Relaxed point defects in TeS3Cd4 (I-42m)

Each is one defect in a periodic cell, named by the atoms that it adds and removes. Nearby atoms may have rearranged, and its site needn't be the most stable one. Unless it was free, the lattice is the bulk crystal's, which may come from another functional.

One S vacancy (Cd32S23Te8), relaxed in r2SCAN+rVV10:
63
Lattice="-12.0469 0 0 0 -12.0469 0 18.0703 18.0703 11.9817" pbc="T T T"
S -3.006 -9.041 0.017
Te -6.023 -6.023 0.019
Te 0 -6.023 0
S -9.041 -3.006 0.017
Te -6.023 0 0
Cd -1.574 -7.69 1.639
Cd -7.64 -7.64 1.603
Cd -4.407 -4.407 1.603
Cd 1.574 -4.357 1.639
Cd -7.69 -1.574 1.639
Cd -1.619 -1.619 1.581
Cd -4.357 1.574 1.639
Cd 1.619 1.619 1.581
S -2.987 -6.022 3.011
S 2.987 -6.024 3.011
S -6.022 -2.987 3.011
S -6.024 2.987 3.011
S 0.007 -2.911 3.08
S -2.911 0.007 3.08
S 2.911 -0.007 3.08
S -0.007 2.911 3.08
Cd -1.398 -4.592 4.419
Cd 4.594 -4.594 4.41
Cd -4.592 -1.398 4.419
Cd 4.592 1.398 4.419
Cd -4.594 4.594 4.41
Cd 1.398 4.592 4.419
Cd 1.114 -1.114 4.657
Cd -1.114 1.114 4.657
Te 2.908 -2.908 5.925
Te -2.908 2.908 5.925
S 6.023 0 5.991
S 0 6.023 5.991
S 6.023 6.023 5.991
Te -2.908 -2.908 6.057
Te 2.908 2.908 6.057
Cd 1.114 1.114 7.324
Cd 10.933 10.933 7.324
Cd 7.455 1.398 7.562
Cd 4.594 4.594 7.571
Cd 10.649 4.592 7.562
Cd 1.398 7.455 7.562
Cd 7.453 7.453 7.571
Cd 4.592 10.649 7.562
S 12.054 2.911 8.901
S 12.04 9.136 8.901
S 9.136 12.04 8.901
S 2.911 12.054 8.901
S 6.024 2.987 8.971
S 2.987 6.024 8.971
S 9.06 6.022 8.971
S 6.022 9.06 8.971
Cd 13.621 4.357 10.343
Cd 10.473 7.69 10.343
Cd 7.69 10.473 10.343
Cd 4.357 13.621 10.343
Cd 7.64 4.407 10.378
Cd 4.407 7.64 10.378
Cd 13.666 10.428 10.401
Cd 10.428 13.666 10.401
Te 6.023 6.023 11.963
S 9.041 9.041 11.965
S 15.053 15.053 11.965
